Relaxed point defects in NbPd4Pt4 (I4/mmm)

Each is one defect in a periodic cell, named by the atoms that it adds and removes. Nearby atoms may have rearranged, and its site needn't be the most stable one. Unless it was free, the lattice is the bulk crystal's, which may come from another functional.

One interstitial Cl atom (ClNb8Pd32Pt32), relaxed in r2SCAN with the lattice free:
73
Lattice="-0.0062 -8.4046 7.9331 -8.4046 -0.0061 7.9331 -16.8455 -16.8454 15.8411" pbc="T T T"
Pt -1.356 -1.362 1.952
Pt -2.821 -2.827 3.903
Nb -4.161 -4.12 5.859
Pt -5.618 -5.263 7.736
Pd -8.381 -2.775 7.943
Pd -2.766 -8.397 7.953
Cl -5.487 -7.132 8.91
Pd -4.222 -9.853 9.868
Pt -9.819 -9.78 9.891
Pt -7.1 -9.806 9.89
Pt -9.933 -7.057 9.899
Pd -9.844 -4.238 9.877
Pd -6.966 -4.194 9.906
Pt -7.356 -7.001 10.085
Pt -11.229 -11.25 11.849
Pt -5.576 -11.22 11.838
Pd -8.439 -11.179 11.868
Pd -11.209 -8.422 11.921
Pd -5.628 -8.397 11.871
Pt -11.272 -5.571 11.91
Nb -8.499 -8.458 11.961
Pd -8.522 -5.598 11.955
Pd -7.027 -12.501 13.799
Pd -12.561 -9.946 13.797
Pt -7.054 -9.751 13.843
Nb -12.616 -12.669 13.85
Pd -9.811 -12.586 13.916
Pt -9.792 -9.798 13.917
Pd -12.627 -6.997 13.882
Pt -9.803 -7.049 13.916
Pd -14.124 -8.863 15.581
Nb -16.821 -16.832 15.83
Pd -16.807 -14.067 15.824
Pt -14 -14.074 15.818
Pd -8.431 -14.058 15.848
Pt -11.276 -14.002 15.829
Pt -13.994 -11.429 15.821
Pd -16.821 -11.225 15.839
Pt -11.257 -11.263 15.869
Pt -15.463 -18.189 17.833
Pd -12.634 -18.224 17.838
Pt -18.035 -15.47 17.84
Pt -15.39 -15.464 17.844
Pd -15.398 -12.658 17.838
Pd -18.239 -12.643 17.823
Nb -12.632 -12.644 17.832
Pd -12.654 -15.4 17.855
Pd -16.878 -19.653 19.746
Pt -13.993 -19.694 19.786
Nb -16.795 -16.849 19.811
Pd -14.04 -16.847 19.844
Pd -16.767 -14.059 19.847
Pd -19.519 -16.904 19.864
Pt -13.994 -13.981 19.858
Pt -19.522 -13.941 19.935
Pd -15.412 -21.102 21.748
Pd -21.043 -18.255 21.74
Pt -15.53 -18.347 21.659
Pd -18.285 -21.025 21.794
Pt -18.214 -18.236 21.812
Pt -18.175 -15.478 21.809
Pt -15.458 -15.523 21.827
Pd -21.022 -15.431 21.75
Pd -22.469 -16.817 23.74
Pt -19.659 -22.364 23.772
Pt -19.684 -19.645 23.771
Pt -22.407 -19.531 23.762
Nb -16.929 -16.872 23.759
Pd -19.645 -16.837 23.757
Nb -21.004 -20.946 25.769
Pd -20.608 -23.745 26.013
Pt -22.352 -22.417 27.701
Pt -23.894 -23.881 29.67
